Relaxed point defects in La3TaO7 (Cmcm)

Each is one defect in a periodic cell, named by the atoms that it adds and removes. Nearby atoms may have rearranged, and its site needn't be the most stable one. Unless it was free, the lattice is the bulk crystal's, which may come from another functional.

One interstitial Si atom (La18O42SiTa6, charge +2), loosely relaxed in r2SCAN:
67
Lattice="5.5993 -3.7894 7.778 -5.5993 -3.7894 7.778 0 -7.5788 -7.778" pbc="T T T"
La 0.017 -7.65 -3.887
Ta 0.104 -4.049 -3.831
La -2.513 -9.828 -1.953
O -0.098 -3.305 -2.012
La 2.499 -9.864 -1.928
O 1.485 -7.792 -1.882
O -1.473 -7.745 -1.936
O -4.3 -9.273 -0.274
O 4.13 -8.952 -0.299
O 1.265 -5.176 -0.277
O -1.52 -5.125 -0.25
Ta -0.019 -11.263 0.029
La -0.077 -7.545 -0.002
Ta -0.162 -3.752 -0.029
La 0.023 -0.107 0.015
O 1.391 -9.952 0.314
O -1.401 -9.885 0.254
O -4.035 -11.255 1.947
O 4.226 -11.086 1.918
La 3.085 -8.997 1.928
O 1.412 -7.354 1.94
La 2.125 -5.223 1.944
O -0.152 -4.189 1.929
O -0.03 -11.805 1.963
La -3.027 -9.106 1.975
O -1.448 -7.371 1.968
La -2.807 -5.371 1.964
O 4.276 -6.272 3.305
O 1.311 -9.859 3.623
O 1.405 -2.464 3.617
O -1.366 -2.227 3.637
O -1.434 -9.882 3.729
O -3.949 -6.674 3.679
Ta -0.041 -11.261 3.88
La -0.059 -7.639 3.874
Ta -0.139 -3.744 3.904
O -1.386 -12.751 4.122
O 4.166 -9.026 4.14
O 1.22 -5.216 4.135
O 1.392 -12.63 4.211
O -4.285 -9.281 4.222
O -1.583 -5.013 4.179
La 3.078 -5.978 5.679
O 4.172 -3.94 5.74
La 2.53 -9.819 5.808
O 1.495 -7.694 5.842
La -3.076 -6.055 5.85
O -4.13 -3.972 5.773
O -0.062 -3.244 5.849
O -0.066 -10.875 5.883
O -1.452 -7.763 5.921
La -2.541 -9.868 5.971
O 1.398 -5.078 7.433
O -1.371 -5.188 7.567
Ta 0.103 -11.606 7.718
La 0.13 -7.153 7.655
O 4.178 -6.052 7.919
O 1.608 -10.39 7.984
O -4.257 -6.203 8.034
O -1.315 -10.059 8.389
O 0.07 -12.012 9.725
Si -0.546 -9.306 9.736
O -1.441 -7.733 9.726
O 1.588 -7.123 9.711
La -2.597 -5.41 9.731
La 2.58 -5.142 9.7
La 0.109 -7.142 11.774

One interstitial Si atom (La18O42SiTa6, charge +4), loosely relaxed in r2SCAN:
67
Lattice="5.5993 -3.7894 7.778 -5.5993 -3.7894 7.778 0 -7.5788 -7.778" pbc="T T T"
La -0.015 -7.719 -3.911
Ta -0.033 -4.001 -3.813
La -2.574 -9.847 -1.981
O -1.563 -7.746 -1.992
O 1.374 -7.748 -1.981
O 0.073 -3.253 -2.014
La 2.436 -9.815 -1.935
O 3.795 -8.401 -0.335
O -1.249 -5.244 -0.273
O 1.554 -5.126 -0.28
Ta -0.062 -11.279 0.015
La 0.008 -7.603 -0.024
Ta 0.121 -3.81 -0.026
La 0.05 -0.226 0.026
O 1.316 -9.902 0.249
O -1.457 -9.924 0.253
O 4.015 -11.288 1.902
La 2.947 -9.162 1.945
La -3.129 -8.97 1.932
O -1.372 -7.387 1.936
La -2.191 -5.284 1.946
La 2.62 -5.275 1.947
O 0.166 -4.239 1.923
O -0.057 -11.801 1.958
O -4.211 -11.104 1.95
O 1.513 -7.344 1.981
O -4.058 -6.6 3.184
O -1.496 -2.588 3.561
O 1.285 -2.234 3.643
O -1.386 -9.887 3.658
O 1.379 -9.908 3.706
Ta 0.002 -11.29 3.868
La 0.002 -7.684 3.888
Ta 0.078 -3.792 3.911
O 1.338 -12.777 4.084
O -1.199 -5.314 4.121
O -4.355 -9.158 4.189
O 3.905 -8.629 4.24
O 1.629 -4.989 4.176
O -1.436 -12.627 4.257
La -3.05 -6.025 5.713
O -4.158 -4.009 5.694
La -2.543 -9.931 5.827
O -1.54 -7.798 5.841
O -0.03 -3.281 5.828
O 0.087 -10.813 5.908
La 2.518 -9.781 5.943
La 3.03 -6.027 5.886
O 4.105 -3.915 5.941
O 1.427 -7.706 5.957
O 1.138 -13.001 7.462
O -1.446 -5.118 7.46
O 1.357 -5.175 7.565
Ta -0.05 -11.557 7.702
La -0.177 -7.221 7.669
O 4.189 -6.305 8.041
O -4.221 -6.083 7.955
O 1.528 -10.394 8.472
O -0.763 -9.68 8.477
O -0.205 -12.036 9.726
Si 0.454 -9.655 9.736
O 1.102 -8.093 9.739
La 2.572 -5.401 9.701
La -2.592 -5.183 9.738
O -1.57 -7.198 9.77
O -0.763 -9.712 11.014
La -0.172 -7.214 11.816

One interstitial Si atom (La18O42SiTa6), loosely relaxed in r2SCAN:
67
Lattice="5.5993 -3.7894 7.778 -5.5993 -3.7894 7.778 0 -7.5788 -7.778" pbc="T T T"
La 0.006 -7.479 -3.913
La -2.48 -9.925 -2.002
La 2.509 -9.894 -1.992
O -0.064 -3.303 -2.005
O -1.491 -7.828 -1.884
O 1.5 -7.78 -1.912
O -4.192 -9.251 -0.361
O 4.162 -9.207 -0.35
O 1.456 -5.124 -0.251
O -1.392 -5.21 -0.244
Ta -0.004 -3.777 -0.076
Ta 0.002 -11.298 0.004
La -0.012 -7.644 0.023
La 0.005 -0.152 -0.016
O -1.378 -9.92 0.264
O 1.4 -9.949 0.27
O -4.132 -11.176 1.919
O 4.169 -11.178 1.879
O 1.404 -7.39 1.896
O 0.004 -4.253 1.927
O 0.007 -11.812 1.962
La -3.079 -9.056 1.955
La 3.068 -9.072 2.008
O -1.421 -7.384 2.009
La -2.459 -5.273 2.005
La 2.466 -5.324 2.033
O -4.045 -6.345 3.623
O 1.452 -2.435 3.602
O -1.332 -2.316 3.608
O -1.375 -9.93 3.691
O 1.37 -9.894 3.674
O 3.694 -6.828 3.667
Ta 5.528 -7.624 3.759
Ta 0.002 -11.333 3.889
La 0.031 -7.644 3.917
Ta 0.004 -3.745 3.856
O -4.195 -9.049 4.14
O -1.364 -12.738 4.167
O 1.411 -12.721 4.16
O 4.265 -9.309 4.153
O 1.331 -5.215 4.17
O -1.439 -5.074 4.186
O -4.147 -4.002 5.737
O 4.135 -4.03 5.686
La -2.592 -9.805 5.836
La 2.634 -9.844 5.809
La -3.095 -6.082 5.778
La 3.028 -6.078 5.831
O 0.025 -3.268 5.833
O 0.052 -10.924 5.899
O -1.44 -7.762 5.877
O 1.446 -7.828 5.98
O 1.367 -5.161 7.514
O -1.394 -5.139 7.514
Ta 0.001 -11.796 7.649
La -0.016 -7.264 7.806
O 4.214 -6.168 8.014
O -4.253 -6.122 7.985
O -1.24 -10.246 8.322
O 1.352 -10.449 8.507
O -0.046 -12.355 9.644
Si 0.048 -9.787 9.551
O -1.607 -7.308 9.731
La -2.57 -5.261 9.721
La 2.581 -5.222 9.713
O 1.635 -7.241 9.752
La 0.051 -7.355 11.623

One interstitial Si atom (La18O42SiTa6, charge +1, atomic moments summing to 0.7 μB), loosely relaxed in r2SCAN:
67
Lattice="5.5993 -3.7894 7.778 -5.5993 -3.7894 7.778 0 -7.5788 -7.778" pbc="T T T"
La 0 -7.522 -3.898
Ta -0.003 -3.893 -3.929
La -2.487 -9.923 -1.993
La 2.496 -9.902 -1.986
O -0.012 -3.316 -2.007
O -1.506 -7.818 -1.892
O 1.502 -7.808 -1.894
O -4.164 -9.187 -0.338
O 4.179 -9.189 -0.341
O -1.417 -5.174 -0.245
O 1.435 -5.143 -0.246
Ta 0.004 -11.283 0.017
La -0.004 -7.654 0.022
Ta -0.005 -3.792 -0.038
La -0.001 -0.183 -0.006
O -1.384 -9.927 0.273
O 1.394 -9.933 0.278
O -4.148 -11.176 1.898
O 4.144 -11.169 1.89
O -1.417 -7.392 1.95
O 1.413 -7.389 1.929
O -0.01 -4.258 1.933
O 0.003 -11.819 1.961
La -3.071 -9.066 2.024
La 3.073 -9.053 2.019
La -2.453 -5.308 2.025
La 2.441 -5.307 2.026
O -3.855 -6.704 3.62
O 3.831 -6.736 3.618
O -1.367 -2.352 3.606
O 1.422 -2.419 3.6
O -1.375 -9.906 3.688
O 1.371 -9.895 3.684
Ta 0.001 -11.319 3.872
La 0.01 -7.647 3.906
Ta -0.002 -3.753 3.88
O -1.383 -12.72 4.162
O 1.391 -12.719 4.163
O 4.275 -9.254 4.16
O -4.267 -9.234 4.166
O 1.35 -5.192 4.175
O -1.427 -5.104 4.192
O -4.16 -4.008 5.718
O 4.14 -4.012 5.703
La -2.607 -9.826 5.843
La 2.608 -9.834 5.839
La -3.071 -6.075 5.8
La 3.058 -6.075 5.798
O 0.015 -3.26 5.837
O 0.009 -10.907 5.891
O -1.442 -7.779 5.908
O 1.449 -7.791 5.922
O -1.384 -5.139 7.505
O 1.383 -5.146 7.509
Ta 0.007 -11.788 7.618
La 0.001 -7.203 7.759
O 4.229 -6.15 7.997
O -4.246 -6.14 7.999
O -1.288 -10.25 8.371
O 1.28 -10.241 8.375
Si -0.007 -9.785 9.473
O 0.004 -12.179 9.639
O -1.576 -7.319 9.718
O 1.575 -7.319 9.732
La -2.584 -5.265 9.71
La 2.587 -5.265 9.714
La 0.002 -7.273 11.64

One interstitial Si atom (La18O42SiTa6, charge +3, atomic moments summing to 0.6 μB), loosely relaxed in r2SCAN:
67
Lattice="5.5993 -3.7894 7.778 -5.5993 -3.7894 7.778 0 -7.5788 -7.778" pbc="T T T"
La 0.001 -7.693 -3.906
Ta 0.006 -4.052 -3.692
La -2.507 -9.863 -1.991
La 2.519 -9.86 -1.989
O 0 -3.25 -1.981
O -1.483 -7.758 -1.913
O 1.496 -7.758 -1.911
O -4.157 -9.058 -0.3
O 4.217 -9.12 -0.296
O -1.433 -5.094 -0.275
O 1.406 -5.114 -0.268
Ta 0.007 -11.294 -0.006
La 0.004 -7.613 0.013
Ta -0.003 -3.75 0.033
La -0.007 -0.126 -0.008
O -1.376 -9.917 0.261
O 1.403 -9.931 0.266
O 0.003 -11.807 1.942
O -4.161 -11.13 1.934
O 4.158 -11.121 1.948
O -0.011 -4.226 1.937
La -3.013 -9.078 1.957
La 3.034 -9.054 1.955
O 1.444 -7.353 1.959
O -1.457 -7.348 1.96
La -2.475 -5.247 1.957
La 2.458 -5.246 1.957
O 4.326 -6.366 3.278
O -4.372 -6.32 3.288
O 1.381 -2.355 3.611
O -1.36 -2.327 3.614
O -1.377 -9.884 3.681
O 1.382 -9.884 3.68
Ta 0.002 -11.304 3.83
La 0.003 -7.635 3.904
Ta -0.001 -3.757 3.908
O -1.379 -12.698 4.163
O 1.385 -12.693 4.168
O -4.176 -9.073 4.207
O 4.194 -9.086 4.209
O 1.394 -5.151 4.151
O -1.436 -5.107 4.161
O 4.133 -3.986 5.742
La -3.03 -6.007 5.824
La 3.027 -6.01 5.824
O -4.143 -3.974 5.766
O 0.011 -3.252 5.831
O -0.01 -10.843 5.876
La -2.526 -9.83 5.901
La 2.524 -9.841 5.896
O -1.477 -7.753 5.893
O 1.478 -7.761 5.884
O 1.386 -5.157 7.495
O -1.389 -5.142 7.492
Ta 0.006 -11.651 7.594
La 0.007 -7.304 7.799
O -4.226 -6.113 7.996
O 4.234 -6.094 7.991
O -1.278 -10.156 8.375
O 1.225 -10.098 8.373
O 0.014 -11.871 9.722
Si -0.021 -9.99 9.72
O -1.537 -7.295 9.714
O 1.533 -7.29 9.723
La -2.574 -5.246 9.714
La 2.579 -5.24 9.713
La 0.004 -7.305 11.654
